Relaxed point defects in Cd3Ga2Ge3O12 (Ia-3d)

Each is one defect in a periodic cell, named by the atoms that it adds and removes. Nearby atoms may have rearranged, and its site needn't be the most stable one. Unless it was free, the lattice is the bulk crystal's, which may come from another functional.

O in place of one Ga atom (Cd12Ga7Ge12O49, charge -1), loosely relaxed in r2SCAN:
80
Lattice="6.1077 6.1077 -6.1077 6.1077 6.1077 6.1077 6.1077 -6.1077 -6.1077" pbc="T T T"
O 11.859 0.912 -9.965
Ge 10.673 0.051 -9.058
O 13.522 2.513 -8.673
O 9.434 1.203 -8.483
Ge 12.203 3.069 -7.659
O 8.541 3.414 -7.368
O 7.926 -0.427 -6.742
O 11.553 1.831 -6.562
O 6.855 -4.165 -6.545
O 12.748 4.301 -6.492
Ge 9.16 4.511 -6.16
Ge 9.159 -1.533 -6.097
Ga 12.193 0.014 -6.082
Cd 9.165 1.489 -6.102
Cd 15.238 4.641 -6.14
O 5.806 4.239 -5.774
O 6.749 1.81 -5.734
O 6.42 5.552 -5.731
O 13.971 6.538 -5.455
O 10.358 -0.394 -5.444
O 7.835 5.518 -5.339
O 14.686 2.743 -4.95
O 8.529 -2.647 -4.877
O 9.759 3.438 -4.894
Cd 6.104 -3.138 -4.64
Cd 12.201 3.056 -4.604
Ge 6.21 2.953 -4.511
O 6.51 -0.62 -4.291
O 12.647 0.74 -4.349
O 11.759 5.492 -4.298
O 8.755 1.241 -3.664
O 15.754 4.908 -3.714
O 9.502 7.316 -3.711
O 4.894 2.43 -3.475
O 13.436 8.534 -3.496
O 7.34 3.662 -3.382
Ga 9.177 -3.028 -3.068
Cd 4.586 -0.002 -3.096
Ge 7.64 -0.006 -3.062
Ga 15.261 3.089 -3.09
Ge 10.652 6.123 -3.07
Cd 13.725 6.097 -3.103
Ga 9.178 3.055 -3.007
Cd 10.755 0.046 -2.861
Cd 7.583 6.185 -2.933
O 4.875 -2.41 -2.668
O 11.01 2.47 -2.659
O 13.433 3.738 -2.745
O 2.67 1.223 -2.545
O 8.778 -1.202 -2.441
O 9.516 4.911 -2.438
O 6.469 0.604 -1.854
O 11.81 6.741 -1.867
O 5.636 5.394 -1.727
Cd 12.254 9.162 -1.613
Cd 6.081 3.083 -1.499
Ge 12.27 3.083 -1.542
O 8.505 2.684 -1.198
O 3.637 3.444 -1.238
O 9.875 8.812 -1.215
O 4.15 -0.324 -0.574
O 10.272 0.347 -0.635
O 7.956 6.535 -0.619
O 11.547 4.301 -0.444
Cd 2.917 1.545 -0.068
Ga 6.066 0.033 -0.001
Ge 9.139 1.504 -0.012
Cd 9.179 4.583 -0.005
Ga 12.209 6.081 -0.031
Ge 9.188 7.676 -0.029
O 5.453 1.865 0.356
O 6.752 4.312 0.44
O 10.4 6.544 0.598
O 9.778 2.634 1.205
Ge 6.097 3.062 1.508
O 8.86 4.891 2.339
O 4.853 3.632 2.613
Ge 7.657 6.082 2.928
Ga 9.168 3.037 3.002
O 6.557 5.277 3.982

O in place of one Ga atom (Cd12Ga7Ge12O49, charge -3), loosely relaxed in r2SCAN:
80
Lattice="6.1077 6.1077 -6.1077 6.1077 6.1077 6.1077 6.1077 -6.1077 -6.1077" pbc="T T T"
O 11.73 0.767 -10.147
Ge 10.653 -0.018 -9.049
Ga 15.301 3.105 -9.03
O 13.481 2.484 -8.748
O 9.446 1.168 -8.474
Ge 12.209 2.991 -7.637
O 8.526 3.419 -7.332
O 7.834 -0.422 -6.77
O 11.561 1.74 -6.578
O 12.812 4.164 -6.444
O 7.513 -3.158 -6.238
Ga 12.287 6.024 -6.187
Ge 8.916 -1.666 -6.087
Cd 9.113 1.426 -6.106
Ge 9.193 4.529 -6.112
Cd 15.469 4.568 -5.957
O 10.319 -0.486 -5.655
O 6.703 1.753 -5.725
O 8.085 5.686 -5.458
O 14.166 6.426 -5.542
O 14.658 2.649 -4.865
O 9.805 3.325 -4.949
Cd 6.002 -3.155 -4.577
Ge 6.038 2.939 -4.57
Cd 12.21 2.987 -4.574
O 12.649 0.62 -4.379
O 8.552 -1.862 -4.342
O 6.359 -0.628 -4.269
O 11.803 5.526 -4.316
O 9.54 7.431 -3.755
O 8.802 1.076 -3.7
O 15.628 4.848 -3.558
O 7.322 3.523 -3.484
O 4.852 2.342 -3.359
O 13.427 8.465 -3.443
Cd 7.536 6.037 -3.293
Cd 10.723 -0.061 -3.161
Ge 7.741 -0.274 -3.15
Ga 9.169 2.984 -3.114
Ge 10.621 6.147 -3.126
Cd 4.59 -0.023 -3.023
Ga 3.014 3.002 -2.976
Cd 13.678 6.046 -3.013
Ga 15.24 9.121 -3.03
O 4.87 -2.511 -2.651
O 11.003 2.51 -2.721
O 13.388 3.62 -2.697
O 9.449 4.923 -2.597
O 2.579 1.163 -2.421
O 8.902 -1.16 -2.056
O 6.621 0.463 -1.889
O 11.732 6.726 -1.873
O 5.735 5.331 -1.841
Cd 6.123 3 -1.539
Cd 12.24 9.298 -1.459
Ge 12.23 3.016 -1.428
O 8.513 2.684 -1.255
O 9.816 8.694 -1.191
O 3.713 3.372 -1.126
O 4.341 -0.49 -0.696
O 10.569 0.704 -0.74
O 7.911 6.48 -0.662
O 11.383 4.309 -0.499
O 11.799 1.454 -0.448
Cd 3.052 1.397 -0.048
Ge 9.143 1.579 -0.026
Cd 9.127 4.599 -0.042
Ga 6.049 6.019 -0.047
Ga 12.122 6.064 -0.029
Ge 9.103 7.612 0.006
O 5.578 1.765 0.34
O 6.756 4.224 0.434
O 11.497 10.259 0.482
O 10.323 6.506 0.645
O 9.698 2.674 1.229
Ge 6.114 2.983 1.528
O 8.818 4.857 2.411
O 4.9 3.6 2.642
Ge 7.606 6.026 2.994
O 6.439 5.354 4.071

O in place of one Ga atom (Cd12Ga7Ge12O49, charge +2, atomic moments summing to 0.9 μB), loosely relaxed in r2SCAN:
80
Lattice="6.1077 6.1077 -6.1077 6.1077 6.1077 6.1077 6.1077 -6.1077 -6.1077" pbc="T T T"
O 11.8 0.801 -10.186
Ga 15.265 3.051 -9.152
Ge 10.64 0.004 -9.082
Ga 9.157 3.055 -9.129
O 13.458 2.448 -8.742
O 9.497 1.215 -8.467
Ge 12.227 3.035 -7.611
O 8.474 3.489 -7.352
O 7.913 -0.43 -6.729
O 11.593 1.801 -6.505
O 12.86 4.256 -6.483
Ge 9.131 -1.556 -6.108
Ga 6.106 0.01 -6.09
Cd 9.141 1.507 -6.113
Cd 15.319 4.542 -6.055
Ge 9.179 4.552 -6.127
Ga 12.236 6.078 -6.113
O 6.755 1.811 -5.697
O 14.163 6.432 -5.55
O 10.372 -0.429 -5.516
O 8.006 5.723 -5.48
O 8.486 -2.707 -4.906
O 9.795 3.403 -4.93
O 14.64 2.629 -4.85
Ge 6.089 3.014 -4.572
Cd 12.23 3.053 -4.604
Cd 6.105 -2.971 -4.512
O 6.518 -0.638 -4.254
O 12.622 0.623 -4.3
O 11.852 5.487 -4.27
O 8.775 1.203 -3.678
O 9.553 7.326 -3.686
O 15.65 4.886 -3.647
O 7.31 3.664 -3.459
O 13.455 8.512 -3.479
O 4.878 2.392 -3.422
Cd 10.682 -0.034 -3.212
Ga 9.133 3.058 -3.11
Cd 7.622 6.068 -3.129
Ge 10.689 6.109 -3.066
Cd 4.603 0 -3.03
Ge 7.65 -0.012 -3.032
Ga 3.057 3.026 -3.024
Cd 13.725 6.103 -3.019
O 10.962 2.43 -2.736
O 4.878 -2.436 -2.603
O 13.424 3.648 -2.611
O 9.563 4.873 -2.463
O 8.828 -1.193 -2.394
O 2.608 1.202 -2.358
O 6.522 0.618 -1.819
O 5.712 5.435 -1.836
O 11.803 6.721 -1.825
Ge 12.084 3.143 -1.603
Cd 6.098 3.043 -1.524
Cd 12.219 9.136 -1.517
O 8.545 2.687 -1.226
O 3.664 3.401 -1.195
O 9.798 8.779 -1.196
O 10.518 0.647 -0.728
O 4.291 -0.412 -0.634
O 7.95 6.509 -0.636
O 12.582 1.782 -0.385
O 11.563 4.266 -0.365
O 11.78 0.596 -0.163
Cd 3.109 1.489 0.028
Cd 9.148 4.621 -0.015
Ga 6.114 6.085 -0.038
Ge 9.165 7.63 0.011
Ge 9.093 1.637 0.061
O 5.534 1.805 0.387
O 6.744 4.272 0.404
O 11.551 10.323 0.386
O 10.391 6.511 0.639
O 9.82 2.673 1.259
Ge 6.117 3.042 1.521
O 8.832 4.891 2.389
O 4.875 3.647 2.637
Ge 7.69 6.095 2.985
O 6.423 5.376 4.033

O in place of one Ga atom (Cd12Ga7Ge12O49, charge -2, atomic moments summing to 0.9 μB), loosely relaxed in r2SCAN:
80
Lattice="6.1077 6.1077 -6.1077 6.1077 6.1077 6.1077 6.1077 -6.1077 -6.1077" pbc="T T T"
O 11.735 0.744 -10.179
Ge 10.653 -0.005 -9.063
O 13.465 2.438 -8.748
O 9.453 1.18 -8.465
Ge 12.212 3.007 -7.645
O 8.526 3.438 -7.333
O 7.873 -0.452 -6.757
O 11.563 1.775 -6.556
O 12.844 4.202 -6.489
O 7.512 -3.289 -6.387
Ge 9.056 -1.629 -6.158
Cd 9.108 1.465 -6.101
Ge 9.178 4.556 -6.111
Ga 12.249 6.033 -6.134
Cd 15.441 4.565 -6.008
O 6.738 1.748 -5.701
O 10.319 -0.458 -5.564
O 14.159 6.403 -5.564
O 8.08 5.72 -5.463
O 14.658 2.659 -4.865
O 9.797 3.361 -4.943
O 8.569 -2.433 -4.654
Cd 6.029 -3.191 -4.589
Ge 6.035 2.955 -4.582
Cd 12.212 3.007 -4.59
O 12.64 0.649 -4.358
O 11.817 5.487 -4.287
O 6.486 -0.665 -4.238
O 8.789 1.155 -3.664
O 9.567 7.356 -3.701
O 15.626 4.859 -3.566
O 7.301 3.574 -3.487
O 4.864 2.331 -3.383
O 13.412 8.48 -3.43
Cd 7.547 6.034 -3.286
Cd 10.721 -0.04 -3.144
Ga 9.15 3.038 -3.107
Ge 10.649 6.097 -3.076
Ge 7.665 -0.074 -3.04
Cd 4.578 -0.038 -3.044
Ga 3.022 2.996 -3.002
Cd 13.695 6.052 -3.009
Ga 15.238 9.131 -3.026
Ga 9.18 9.12 -2.945
O 4.878 -2.495 -2.67
O 10.974 2.518 -2.735
O 13.375 3.609 -2.69
O 9.465 4.899 -2.523
O 2.596 1.168 -2.418
O 8.833 -1.198 -2.286
O 6.553 0.586 -1.823
O 5.715 5.383 -1.807
O 11.765 6.698 -1.839
Cd 6.108 3.039 -1.526
Ge 12.164 3.017 -1.463
Cd 12.245 9.302 -1.461
O 8.48 2.703 -1.237
O 3.757 3.383 -1.193
O 9.794 8.72 -1.184
O 10.512 0.706 -0.753
O 4.347 -0.49 -0.696
O 7.936 6.483 -0.628
O 11.737 1.436 -0.457
O 11.422 4.287 -0.419
Cd 3.133 1.413 0.003
Ge 9.104 1.597 -0.01
Cd 9.128 4.605 -0.014
Ga 6.076 6.063 -0.027
Ga 12.163 6.058 -0.003
Ge 9.131 7.614 0.027
O 5.551 1.77 0.389
O 6.723 4.244 0.453
O 11.477 10.249 0.452
O 10.366 6.514 0.664
O 9.694 2.665 1.243
Ge 6.09 3.006 1.553
O 8.808 4.864 2.402
O 4.856 3.618 2.653
Ge 7.609 6.044 3.004
O 6.433 5.358 4.066

O in place of one Ge atom (Cd12Ga8Ge11O49, charge +2, atomic moments summing to 1.7 μB), loosely relaxed in r2SCAN:
80
Lattice="6.1077 6.1077 -6.1077 6.1077 6.1077 6.1077 6.1077 -6.1077 -6.1077" pbc="T T T"
O 11.77 0.634 -10.379
Ge 10.637 0.001 -9.163
O 13.469 2.416 -8.771
O 9.485 1.193 -8.518
Ge 12.214 3.027 -7.648
O 8.525 3.449 -7.298
O 7.939 -0.439 -6.668
O 6.697 -4.233 -6.513
O 11.596 1.812 -6.511
O 12.855 4.279 -6.546
Ge 9.176 -1.568 -6.074
Cd 9.166 1.511 -6.128
Ge 9.153 4.596 -6.093
Cd 15.276 4.6 -6.089
Ga 6.117 -0.033 -6.032
O 6.744 1.83 -5.682
O 14.042 6.548 -5.553
O 10.373 -0.41 -5.454
O 7.95 5.761 -5.476
O 8.6 -2.759 -4.859
O 14.634 2.66 -4.924
O 9.796 3.475 -4.87
Cd 6.078 -3.072 -4.594
Cd 12.239 2.966 -4.594
Ge 6.106 3.08 -4.576
O 12.018 5.324 -4.397
O 12.61 0.607 -4.284
O 6.487 -0.686 -4.24
O 8.754 1.185 -3.728
O 15.594 4.916 -3.703
O 9.606 7.068 -3.575
O 7.357 3.695 -3.452
O 4.881 2.477 -3.449
O 13.416 8.537 -3.442
Cd 4.559 -0.001 -3.059
Ge 7.61 0.011 -3.06
Cd 10.699 0.007 -3.055
Ga 9.14 2.953 -3.117
Ga 15.25 3.069 -3.074
Cd 7.52 6.107 -3.053
Cd 13.672 6.107 -3.06
Ga 9.132 -2.925 -2.995
O 10.363 6.083 -3.049
Ga 15.248 9.146 -3.039
O 4.882 -2.479 -2.667
O 10.971 2.454 -2.685
O 13.422 3.678 -2.67
O 2.657 1.229 -2.46
O 9.584 5.105 -2.51
O 8.753 -1.164 -2.387
O 6.484 0.695 -1.874
O 5.659 5.473 -1.839
O 12.015 6.88 -1.725
Cd 6.079 3.073 -1.52
Ge 12.179 3.095 -1.545
Cd 12.233 9.245 -1.521
O 8.597 2.759 -1.254
O 9.79 8.745 -1.25
O 3.666 3.453 -1.232
O 10.374 0.412 -0.654
O 4.276 -0.41 -0.644
O 7.946 6.458 -0.636
O 11.53 4.314 -0.431
Ga 6.115 0.033 -0.087
Cd 3.028 1.515 -0.122
Ga 12.203 0.035 -0.002
Ge 9.173 1.569 -0.04
Ga 6.094 6.072 -0.001
Ge 9.152 7.622 -0.025
Cd 9.136 4.594 0.112
O 5.415 1.79 0.429
O 6.693 4.231 0.401
O 11.595 10.404 0.396
O 10.384 6.519 0.629
O 9.771 2.655 1.227
Ge 6.066 3.011 1.54
O 8.764 4.878 2.452
O 4.858 3.654 2.68
Ge 7.631 6.106 3.051
O 6.502 5.5 4.28

O in place of one Ge atom (Cd12Ga8Ge11O49, charge -2), loosely relaxed in r2SCAN:
80
Lattice="6.1077 6.1077 -6.1077 6.1077 6.1077 6.1077 6.1077 -6.1077 -6.1077" pbc="T T T"
O 11.737 0.577 -10.395
Ge 10.587 -0.003 -9.163
Ga 9.148 -3.045 -9.127
O 13.4 2.371 -8.832
O 9.497 1.229 -8.529
Ge 12.21 3.021 -7.683
O 8.524 3.457 -7.357
O 12.961 4.282 -6.748
O 7.998 -0.434 -6.64
O 6.69 -4.273 -6.493
O 11.597 1.85 -6.488
Ge 9.201 -1.567 -6.057
Ga 12.196 -0.002 -6.084
Ga 6.132 0.075 -6.113
Cd 9.132 1.508 -6.124
Ge 9.157 4.573 -6.121
Cd 15.223 4.613 -6.081
Ga 12.257 6.044 -6.09
O 14.115 6.58 -5.604
O 6.857 1.834 -5.466
O 7.901 5.679 -5.534
O 10.395 -0.404 -5.421
O 8.568 -2.733 -4.87
O 14.627 2.644 -4.855
O 9.727 3.403 -4.924
Cd 6.115 -3.036 -4.599
Cd 12.254 3.103 -4.593
Ge 6.099 3.094 -4.53
O 12.144 5.232 -4.456
O 6.499 -0.637 -4.258
O 12.609 0.639 -4.256
O 15.601 4.876 -3.684
O 9.325 7.195 -3.711
O 8.797 1.246 -3.58
O 10.186 5.999 -3.482
O 13.477 8.556 -3.531
O 4.866 2.467 -3.413
O 7.29 3.746 -3.378
Ge 7.638 0.011 -3.051
Cd 10.689 0.006 -3.052
Ga 9.171 3.137 -3.092
Cd 4.594 -0.002 -3.039
Cd 7.499 6.094 -3.022
Cd 13.458 6.119 -3.009
Ga 9.16 9.115 -3.022
O 4.864 -2.458 -2.682
O 10.99 2.503 -2.667
O 8.794 -1.222 -2.507
O 13.489 3.649 -2.548
O 9.488 5.071 -2.529
O 2.665 1.198 -2.405
O 6.502 0.66 -1.839
O 5.616 5.515 -1.809
O 11.994 6.95 -1.64
Cd 6.106 3.028 -1.494
Ge 12.196 3.092 -1.511
Cd 12.231 9.081 -1.507
O 8.613 2.809 -1.229
O 3.721 3.422 -1.179
O 9.695 8.807 -1.192
O 4.28 -0.433 -0.652
O 10.406 0.418 -0.687
O 7.923 6.491 -0.582
O 11.58 4.307 -0.374
Ge 9.219 1.594 -0.063
Ga 12.196 -0.014 -0.019
Cd 3.058 1.478 0.008
Cd 9.225 4.644 0.01
Ge 9.15 7.64 0.016
O 5.457 1.782 0.406
O 6.678 4.257 0.394
O 11.572 10.353 0.377
O 10.376 6.552 0.69
O 9.839 2.684 1.195
Ge 6.082 3.004 1.525
O 8.77 4.899 2.408
O 4.87 3.605 2.67
Ga 9.147 3.042 3.026
Ge 7.636 6.102 3.056
O 6.492 5.458 4.251

O in place of one Ge atom (Cd12Ga8Ge11O49, charge -4), loosely relaxed in r2SCAN:
80
Lattice="6.1077 6.1077 -6.1077 6.1077 6.1077 6.1077 6.1077 -6.1077 -6.1077" pbc="T T T"
O 11.835 0.567 -10.367
Ga 9.158 -3.037 -9.148
Ge 10.668 -0.018 -9.148
O 13.452 2.329 -8.84
O 9.534 1.201 -8.55
Ge 12.231 2.962 -7.696
O 8.503 3.439 -7.34
O 12.947 4.237 -6.751
O 7.982 -0.401 -6.709
O 6.738 -4.311 -6.508
O 11.614 1.815 -6.491
Ge 9.182 -1.511 -6.104
Cd 9.115 1.513 -6.145
Ge 9.159 4.544 -6.096
Cd 15.222 4.562 -6.076
Ga 12.208 6.021 -6.114
Ga 6.123 6.066 -6.083
Ga 6.148 0.014 -6.032
O 10.368 -0.34 -5.482
O 7.959 5.7 -5.47
O 14.07 6.456 -5.49
O 6.868 1.777 -5.398
O 8.471 -2.58 -4.901
O 14.645 2.637 -4.868
O 9.701 3.364 -4.903
Cd 6.105 -3.111 -4.593
Cd 12.217 3.06 -4.604
Ge 6.098 3.062 -4.52
O 11.96 5.169 -4.508
O 6.508 -0.68 -4.243
O 12.622 0.631 -4.246
O 9.612 7.568 -3.897
O 15.696 4.855 -3.699
O 8.813 1.23 -3.594
O 11.045 7.523 -3.606
O 13.413 8.542 -3.51
O 4.855 2.434 -3.416
O 7.276 3.736 -3.396
Ga 9.149 -2.961 -3.07
Ge 7.633 0.026 -3.055
Ga 15.212 9.111 -3.082
Cd 4.587 -0.029 -3.046
Cd 10.696 0.036 -3.019
Ga 9.173 3.125 -3.002
Cd 7.898 6.096 -3.018
Cd 13.244 6.1 -3.043
O 4.873 -2.53 -2.696
O 11.014 2.398 -2.628
O 13.474 3.652 -2.583
O 8.756 -1.185 -2.419
O 2.655 1.203 -2.426
O 9.454 4.797 -2.289
O 6.466 0.59 -1.868
O 5.703 5.507 -1.81
Cd 6.166 3.119 -1.506
Ge 12.214 3.057 -1.509
O 11.982 6.9 -1.505
Cd 12.145 9.034 -1.547
O 8.487 2.54 -1.204
O 3.689 3.454 -1.205
O 9.694 8.783 -1.21
O 4.247 -0.478 -0.705
O 10.405 0.361 -0.589
O 7.917 6.5 -0.551
O 11.631 4.234 -0.325
Cd 3.093 1.512 -0.058
Cd 9.197 4.558 -0.111
Ge 9.156 1.485 0.023
Ga 6.103 6.036 0.046
Ge 9.178 7.608 0.015
O 5.509 1.816 0.134
O 11.615 10.312 0.354
O 6.603 4.203 0.498
O 10.362 6.501 0.726
O 9.794 2.649 1.202
Ge 5.88 2.852 1.585
O 8.784 4.871 2.437
O 4.823 3.9 2.646
Ge 7.64 6.072 3.061
O 6.533 5.463 4.3

O in place of one Ge atom (Cd12Ga8Ge11O49, charge +1, atomic moments summing to 0.8 μB), loosely relaxed in r2SCAN:
80
Lattice="6.1077 6.1077 -6.1077 6.1077 6.1077 6.1077 6.1077 -6.1077 -6.1077" pbc="T T T"
O 11.753 0.629 -10.384
Ge 10.616 0 -9.164
O 13.459 2.407 -8.787
O 9.489 1.208 -8.522
Ge 12.219 3.029 -7.653
O 8.534 3.457 -7.308
O 7.949 -0.447 -6.667
O 12.88 4.272 -6.573
O 6.696 -4.238 -6.513
O 11.598 1.82 -6.509
Ge 9.182 -1.566 -6.069
Ga 6.124 -0.002 -6.068
Cd 9.158 1.51 -6.133
Ge 9.157 4.591 -6.09
Cd 15.27 4.601 -6.084
O 6.777 1.839 -5.628
O 14.055 6.56 -5.556
O 7.943 5.752 -5.48
O 10.382 -0.415 -5.446
O 8.601 -2.761 -4.859
O 14.64 2.654 -4.914
O 9.773 3.46 -4.868
Cd 6.08 -3.06 -4.601
Cd 12.234 3.014 -4.597
Ge 6.11 3.082 -4.56
O 12.015 5.313 -4.411
O 6.489 -0.675 -4.255
O 12.614 0.614 -4.278
O 8.763 1.178 -3.707
O 15.599 4.9 -3.699
O 9.55 7.075 -3.6
O 13.432 8.553 -3.456
O 4.882 2.471 -3.437
O 7.347 3.706 -3.425
Cd 4.571 0.002 -3.059
Ge 7.609 0.002 -3.059
Cd 10.703 0.001 -3.054
Ga 9.133 2.951 -3.118
Ga 15.251 3.068 -3.068
Cd 7.493 6.108 -3.057
O 10.317 6.092 -3.068
Cd 13.653 6.107 -3.065
Ga 9.133 -2.943 -2.994
Ga 15.254 9.151 -3.044
O 4.887 -2.471 -2.672
O 10.966 2.468 -2.685
O 13.429 3.66 -2.659
O 9.53 5.113 -2.527
O 8.757 -1.175 -2.402
O 2.663 1.222 -2.448
O 6.488 0.68 -1.865
O 5.645 5.483 -1.834
O 12.027 6.881 -1.727
Cd 6.081 3.065 -1.509
Ge 12.179 3.095 -1.544
Cd 12.242 9.192 -1.505
O 8.598 2.76 -1.253
O 9.777 8.747 -1.251
O 3.676 3.45 -1.223
O 10.384 0.415 -0.664
O 4.277 -0.413 -0.637
O 7.941 6.464 -0.634
O 11.533 4.314 -0.427
Ga 6.122 0.017 -0.052
Cd 3.036 1.51 -0.115
Ga 12.201 0.025 -0.01
Ge 9.182 1.568 -0.043
Ga 6.094 6.084 0.006
Ge 9.15 7.626 -0.025
Cd 9.145 4.598 0.102
O 5.423 1.801 0.422
O 6.698 4.241 0.405
O 11.596 10.398 0.401
O 10.386 6.526 0.619
O 9.785 2.661 1.217
Ge 6.071 3.016 1.542
O 8.773 4.887 2.442
O 4.858 3.636 2.685
Ge 7.634 6.106 3.053
O 6.507 5.489 4.275

O in place of one Ge atom (Cd12Ga8Ge11O49, charge -1, atomic moments summing to 0.9 μB), loosely relaxed in r2SCAN:
80
Lattice="6.1077 6.1077 -6.1077 6.1077 6.1077 6.1077 6.1077 -6.1077 -6.1077" pbc="T T T"
O 11.742 0.598 -10.396
Ge 10.596 0 -9.164
O 13.425 2.374 -8.825
O 9.492 1.22 -8.526
Ge 12.218 3.018 -7.678
O 8.52 3.451 -7.347
O 12.94 4.274 -6.694
O 7.981 -0.453 -6.633
O 6.69 -4.259 -6.508
O 11.593 1.846 -6.493
Ge 9.197 -1.578 -6.058
Ga 6.125 0.043 -6.113
Ga 12.197 -0.001 -6.091
Cd 9.135 1.502 -6.125
Ge 9.147 4.578 -6.124
Cd 15.246 4.608 -6.094
Ga 12.233 6.063 -6.109
O 14.088 6.561 -5.585
O 6.827 1.838 -5.533
O 7.924 5.722 -5.519
O 10.393 -0.416 -5.431
O 8.601 -2.783 -4.872
O 14.626 2.656 -4.876
O 9.728 3.428 -4.91
Cd 6.1 -3.046 -4.607
Cd 12.235 3.114 -4.603
Ge 6.109 3.093 -4.544
O 12.022 5.288 -4.439
O 6.495 -0.652 -4.264
O 12.607 0.636 -4.264
O 15.597 4.889 -3.694
O 8.781 1.222 -3.629
O 9.466 7.129 -3.617
O 13.463 8.556 -3.515
O 4.876 2.473 -3.428
O 7.317 3.737 -3.396
Cd 4.587 0 -3.056
Ge 7.626 0.002 -3.056
Cd 10.692 0.002 -3.056
Ga 9.157 3.067 -3.103
Cd 7.501 6.106 -3.054
O 10.315 6.108 -3.061
Cd 13.528 6.106 -3.058
Ga 15.254 3.068 -3.042
Ga 9.157 9.151 -3.011
O 4.876 -2.472 -2.686
O 10.977 2.496 -2.681
O 13.463 3.658 -2.597
O 8.785 -1.216 -2.489
O 9.476 5.084 -2.492
O 2.665 1.211 -2.43
O 6.498 0.657 -1.847
O 5.633 5.51 -1.824
O 12.023 6.922 -1.676
Cd 6.099 3.045 -1.506
Ge 12.188 3.096 -1.529
Cd 12.234 9.098 -1.509
O 8.602 2.783 -1.241
O 3.705 3.434 -1.205
O 9.727 8.789 -1.203
O 4.27 -0.432 -0.672
O 10.393 0.417 -0.682
O 7.923 6.494 -0.598
O 11.555 4.305 -0.396
Cd 3.07 1.483 -0.053
Ge 9.196 1.578 -0.055
Ga 12.198 0.002 -0.022
Cd 9.177 4.624 0.049
Ge 9.147 7.637 0.009
O 5.446 1.799 0.393
O 6.689 4.257 0.395
O 11.589 10.373 0.381
O 10.375 6.539 0.664
O 9.813 2.673 1.2
Ge 6.08 3.01 1.524
O 8.772 4.896 2.422
O 4.87 3.61 2.675
Ga 9.146 3.039 3.036
Ge 7.633 6.107 3.052
O 6.498 5.47 4.258

O in place of one Ge atom (Cd12Ga8Ge11O49, charge -3, atomic moments summing to 0.9 μB), loosely relaxed in r2SCAN:
80
Lattice="6.1077 6.1077 -6.1077 6.1077 6.1077 6.1077 6.1077 -6.1077 -6.1077" pbc="T T T"
O 11.827 0.573 -10.36
Ge 10.663 -0.015 -9.147
O 13.44 2.342 -8.847
O 9.522 1.207 -8.56
Ge 12.226 2.97 -7.697
O 8.528 3.456 -7.342
O 12.972 4.229 -6.757
O 7.979 -0.408 -6.708
O 6.721 -4.295 -6.493
O 11.578 1.824 -6.504
Ge 9.181 -1.527 -6.103
Cd 9.116 1.52 -6.12
Ge 9.172 4.558 -6.091
Cd 15.236 4.568 -6.057
Ga 12.24 5.995 -6.096
Ga 6.117 6.084 -6.079
O 10.37 -0.37 -5.463
O 6.815 1.815 -5.521
O 7.965 5.72 -5.475
O 14.097 6.474 -5.485
O 8.516 -2.646 -4.905
O 14.645 2.634 -4.859
O 9.713 3.39 -4.89
Cd 6.108 -3.069 -4.601
Cd 12.217 3.054 -4.603
Ge 6.076 3.053 -4.536
O 12.06 5.166 -4.487
O 6.506 -0.639 -4.268
O 12.606 0.622 -4.245
O 15.668 4.858 -3.668
O 9.557 7.489 -3.706
O 8.78 1.248 -3.635
O 10.913 7.261 -3.545
O 13.434 8.555 -3.505
O 4.85 2.407 -3.422
O 7.251 3.698 -3.403
Cd 4.58 -0.032 -3.062
Ge 7.619 0.045 -3.058
Cd 13.446 6.059 -3.07
Ga 9.128 -2.947 -3.037
Cd 10.692 0.042 -3.026
Ga 3.051 3.048 -3.034
Ga 9.158 3.132 -2.995
Cd 7.789 6.04 -2.994
O 4.88 -2.501 -2.699
O 10.999 2.397 -2.628
O 13.482 3.627 -2.578
O 8.771 -1.165 -2.453
O 2.658 1.188 -2.413
O 9.394 4.793 -2.274
O 6.463 0.602 -1.841
O 5.681 5.492 -1.804
O 12.031 6.938 -1.651
Cd 6.142 3.061 -1.498
Ge 12.205 3.057 -1.516
Cd 12.216 9.098 -1.512
O 8.464 2.525 -1.208
O 3.707 3.435 -1.197
O 9.713 8.804 -1.204
O 4.266 -0.448 -0.672
O 10.413 0.364 -0.609
O 7.895 6.534 -0.562
O 11.633 4.268 -0.36
Cd 9.173 4.567 -0.111
Cd 3.067 1.509 -0.043
Ge 9.181 1.496 0.011
Ga 6.091 6.064 0.031
Ga 12.224 6.142 -0.013
Ge 9.162 7.628 0.004
O 5.475 1.804 0.3
O 6.651 4.231 0.449
O 11.59 10.344 0.382
O 10.374 6.515 0.658
O 9.812 2.666 1.19
Ge 5.989 2.954 1.568
O 8.777 4.881 2.412
O 4.849 3.795 2.661
Ga 9.132 3.022 3.019
Ge 7.636 6.077 3.06
O 6.524 5.457 4.294
